Relaxed surfaces of Cu3TaSe4 (P-43m)

Miller indices refer to the conventional cell with roughly a = 5.7 Å. A slab's termination, or an adsorbate's site, needn't be the most stable one. Unless it was free, the lattice is the bulk crystal's, which may come from another functional.

A (100) slab (18 Cu, 24 Se and 6 Ta atoms), relaxed in r2SCAN+rVV10:
48
Lattice="7.9394 0 0 0 7.9394 0 0 0 31.742" pbc="T T F"
Cu 0 0 7.742
Se 3.97 1.967 8.824
Se 3.97 5.973 8.824
Se 0 2.021 8.869
Se 0 5.919 8.869
Ta 3.97 3.97 10.172
Ta 0 0 10.328
Cu 2.032 1.943 10.263
Cu 5.907 1.943 10.263
Cu 2.032 5.997 10.263
Cu 5.907 5.997 10.263
Se 1.981 3.97 11.624
Se 5.959 3.97 11.624
Se 2.002 0 11.715
Se 5.937 0 11.715
Cu 3.97 3.97 13.018
Cu 0 0 13.099
Se 3.97 1.972 14.436
Se 3.97 5.967 14.436
Se 0 1.995 14.481
Se 0 5.945 14.481
Ta 3.97 3.97 15.843
Ta 0 0 15.899
Cu 1.998 1.971 15.871
Cu 5.941 1.971 15.871
Cu 1.998 5.968 15.871
Cu 5.941 5.968 15.871
Se 1.998 0 17.305
Se 5.942 0 17.305
Se 1.975 3.97 17.261
Se 5.964 3.97 17.261
Cu 3.97 3.97 18.643
Cu 0 0 18.724
Se 3.97 1.967 20.027
Se 3.97 5.972 20.027
Se 0 1.989 20.118
Se 0 5.95 20.118
Ta 3.97 3.97 21.414
Cu 2.027 1.937 21.479
Cu 5.913 1.937 21.479
Cu 2.027 6.002 21.479
Cu 5.913 6.002 21.479
Ta 0 0 21.57
Se 2.003 0 22.918
Se 5.936 0 22.918
Se 1.949 3.97 22.873
Se 5.991 3.97 22.873
Cu 3.97 3.97 24

A (100) slab (9 Cu, 12 Se and 3 Ta atoms), relaxed in r2SCAN+rVV10 with the first 8 atoms held:
24
Lattice="5.614 0 0 0 5.614 0 0 0 30.347" pbc="T T F"
Se 4.202 1.412 13.064
Se 1.412 4.202 13.064
Ta 0 0 14.476
Cu 2.807 0 14.476
Cu 0 2.807 14.476
Se 1.412 1.412 15.888
Se 4.202 4.202 15.888
Cu 0 0 17.283
Se 4.215 1.399 7.491
Se 1.399 4.215 7.491
Ta 0 0 8.853
Cu 2.807 0 8.87
Cu 0 2.807 8.87
Se 1.41 1.41 10.297
Se 4.204 4.204 10.297
Cu 0 0 11.665
Se 4.196 1.418 18.687
Se 1.418 4.196 18.687
Ta 0 0 20.066
Cu 2.807 0 20.107
Cu 0 2.807 20.107
Se 1.427 1.427 21.556
Se 4.187 4.187 21.556
Cu 0 0 22.684

A (110) slab (9 Cu, 12 Se and 3 Ta atoms), relaxed in r2SCAN+rVV10:
24
Lattice="5.614 0 0 0 7.9394 0 0 0 26.8332" pbc="T T F"
Se 1.426 4.093 7.425
Cu 0.15 5.973 7.827
Se 4.195 1.989 9.388
Ta 5.602 3.941 9.42
Cu 2.796 3.98 9.433
Se 4.175 6.003 9.515
Cu 5.547 1.96 11.4
Se 1.396 3.918 11.427
Cu 0.022 5.909 11.449
Se 1.394 7.926 11.422
Se 4.179 1.974 13.417
Se 4.199 5.918 13.417
Cu 2.791 7.915 13.417
Ta 5.598 7.926 13.417
Cu 5.547 1.96 15.433
Se 1.396 3.918 15.407
Cu 0.022 5.909 15.385
Se 1.394 7.926 15.412
Se 4.175 6.003 17.318
Se 4.195 1.989 17.445
Ta 5.602 3.941 17.413
Cu 2.796 3.98 17.4
Cu 0.15 5.973 19.006
Se 1.426 4.093 19.408

A (210) slab (15 Cu, 20 Se and 5 Ta atoms), relaxed in r2SCAN+rVV10 with the first 21 atoms held:
40
Lattice="5.614 0 0 0 12.5533 0 0 0 29.3477" pbc="T T F"
Se 4.202 8.148 11.84
Se 1.412 1.879 11.855
Cu 0 3.766 12.471
Ta 0 10.043 12.471
Cu 2.807 10.043 12.471
Se 1.412 5.653 13.088
Se 4.202 11.937 13.103
Cu 0 7.532 13.727
Se 4.202 3.127 14.35
Se 1.412 9.411 14.366
Ta 0 5.021 14.982
Cu 2.807 5.021 14.982
Cu 0 11.298 14.982
Se 1.412 0.631 15.598
Se 4.202 6.916 15.613
Cu 0 2.511 16.237
Se 1.412 4.39 16.876
Se 4.202 10.659 16.861
Ta 0 0 17.493
Cu 2.807 0 17.493
Cu 0 6.277 17.493
Cu 0.148 1.238 7.744
Se 1.455 3.111 8.029
Se 4.202 0.57 9.327
Cu 2.817 2.497 9.96
Ta 0.015 2.55 9.957
Cu 0.049 8.86 10.178
Se 1.45 10.682 10.526
Se 4.217 4.385 10.574
Cu 0.001 0.012 11.221
Se 4.221 1.874 18.112
Se 1.413 8.148 18.102
Cu 0.004 10.028 18.752
Se 4.182 5.576 19.303
Se 1.39 11.923 19.349
Cu 2.811 7.491 19.988
Ta 5.613 7.522 20.011
Se 4.216 9.367 20.625
Cu 0.174 5.102 20.914
Se 1.438 6.78 21.865

A (310) slab (18 Cu, 24 Se and 6 Ta atoms), relaxed in r2SCAN+rVV10 with the first 24 atoms held:
48
Lattice="5.614 0 0 0 17.753 0 0 0 28.2255" pbc="T T F"
Se 1.412 0.882 11.899
Se 1.412 9.77 11.877
Ta 0 14.202 11.888
Cu 2.807 14.202 11.888
Cu 0 2.663 12.776
Se 4.202 7.09 12.771
Cu 0 11.539 12.776
Se 4.202 15.988 12.781
Se 1.412 4.444 13.653
Ta 0 8.876 13.664
Cu 2.807 8.876 13.664
Se 1.412 13.309 13.674
Se 4.202 1.765 14.546
Cu 0 6.214 14.551
Se 4.202 10.663 14.557
Cu 0 15.09 14.551
Ta 0 3.551 15.439
Cu 2.807 3.551 15.439
Se 1.412 7.983 15.45
Se 1.412 16.871 15.428
Cu 0 0.888 16.326
Se 4.202 5.337 16.332
Cu 0 9.764 16.326
Se 4.202 14.192 16.321
Cu 0.149 0.835 7.74
Se 1.453 2.649 8.286
Se 4.201 17.694 9.205
Cu 0.009 13.39 9.452
Ta 0.013 1.818 10.117
Cu 2.815 1.761 10.109
Se 1.445 15.115 10.057
Se 4.212 3.54 10.986
Se 4.174 12.373 10.96
Cu 5.613 16.879 11.009
Cu 0.014 8.028 11.215
Se 1.39 2.673 17.185
Se 1.415 11.53 17.189
Cu 2.807 15.98 17.222
Ta 0.002 15.987 17.251
Se 4.185 8.806 18.016
Cu 0.009 13.303 18.104
Se 4.22 17.745 18.1
Ta 0 10.639 18.993
Cu 2.813 10.61 18.964
Se 1.398 15.083 18.984
Cu 0.179 8.115 19.547
Se 4.218 12.373 19.86
Se 1.44 9.646 20.723
